Relaxed surfaces of NiInSn (R-3m)

Miller indices refer to the conventional cell with roughly a = 4.4 Å, c = 21.4 Å. A slab's termination, or an adsorbate's site, needn't be the most stable one. Unless it was free, the lattice is the bulk crystal's, which may come from another functional.

A (01-12) slab (4 In, 4 Ni and 4 Sn atoms), relaxed in RPBE:
12
Lattice="4.4603 0 0 0 7.7707 0 0 0 19.8333" pbc="T T F"
Sn 0 5.187 7.145
In 2.23 1.336 7.157
Ni 0 7.715 8.109
Ni 2.23 4.011 8.151
In 0 2.602 8.967
Sn 2.23 6.526 9.008
Sn 2.23 3.895 10.825
In 0 0.049 10.867
Ni 0 2.706 11.724
Ni 2.23 6.41 11.682
In 2.23 1.314 12.677
Sn 0 5.234 12.689

A (01-12) slab with H added as an adsorbate (1 H, 8 In, 8 Ni and 8 Sn atoms), relaxed in RPBE with the first 12 atoms held:
25
Lattice="-8.9207 0 0 -4.4603 -7.7707 0 0 0 19.8333" pbc="T T F"
In -11.151 -6.434 5.907
In -6.691 -6.434 5.907
Sn -8.921 -2.584 5.895
Sn -4.46 -2.584 5.895
Ni -6.691 -3.76 6.901
Ni -2.23 -3.76 6.901
Ni -8.921 -0.055 6.859
Ni -4.46 -0.055 6.859
In -8.921 -5.169 7.717
In -4.46 -5.169 7.717
Sn -6.691 -1.245 7.758
Sn -2.23 -1.245 7.758
In -8.925 -7.706 9.561
In -4.465 -7.683 9.597
Sn -6.669 -3.866 9.583
Sn -2.256 -3.869 9.569
Ni -2.24 -1.328 10.446
Ni -8.941 -5.049 10.51
Ni -6.711 -1.307 10.452
Ni -4.468 -5.058 10.627
In -11.099 -6.484 11.443
In -6.744 -6.473 11.411
Sn -8.928 -2.515 11.402
Sn -4.473 -2.448 11.456
H -4.031 -5.467 12.068

A (01-12) slab with CO added as an adsorbate (1 C, 8 In, 8 Ni, 1 O and 8 Sn atoms), relaxed in RPBE with the first 12 atoms held:
26
Lattice="-8.9207 0 0 -4.4603 -7.7707 0 0 0 19.8333" pbc="T T F"
In -11.151 -6.434 5.907
In -6.691 -6.434 5.907
Sn -8.921 -2.584 5.895
Sn -4.46 -2.584 5.895
Ni -6.691 -3.76 6.901
Ni -2.23 -3.76 6.901
Ni -8.921 -0.055 6.859
Ni -4.46 -0.055 6.859
In -8.921 -5.169 7.717
In -4.46 -5.169 7.717
Sn -6.691 -1.245 7.758
Sn -2.23 -1.245 7.758
In -8.921 -7.706 9.475
In -4.46 -7.649 9.645
Sn -6.645 -3.87 9.61
Sn -2.276 -3.87 9.61
Ni -6.699 -1.315 10.438
Ni -2.222 -1.315 10.438
Ni -8.921 -5.031 10.505
Ni -4.46 -5.052 10.848
In -10.961 -6.544 11.417
In -6.88 -6.544 11.417
Sn -8.921 -2.513 11.409
Sn -4.46 -2.279 11.498
C -4.46 -5.171 12.617
O -4.461 -5.21 13.787

A (01-12) slab (8 In, 8 Ni and 8 Sn atoms), relaxed in RPBE with the first 12 atoms held:
24
Lattice="-8.9207 0 0 -4.4603 -7.7707 0 0 0 19.8333" pbc="T T F"
In -11.151 -6.434 5.907
In -6.691 -6.434 5.907
Sn -8.921 -2.584 5.895
Sn -4.46 -2.584 5.895
Ni -6.691 -3.76 6.901
Ni -2.23 -3.76 6.901
Ni -8.921 -0.055 6.859
Ni -4.46 -0.055 6.859
In -8.921 -5.169 7.717
In -4.46 -5.169 7.717
Sn -6.691 -1.245 7.758
Sn -2.23 -1.245 7.758
In -8.921 -7.7 9.613
In -4.46 -7.699 9.614
Sn -6.69 -3.86 9.574
Sn -2.23 -3.86 9.574
Ni -6.69 -1.336 10.439
Ni -2.23 -1.336 10.439
Ni -8.921 -5.049 10.484
Ni -4.46 -5.049 10.484
In -11.15 -6.451 11.435
In -6.691 -6.451 11.435
Sn -8.921 -2.514 11.449
Sn -4.46 -2.514 11.45
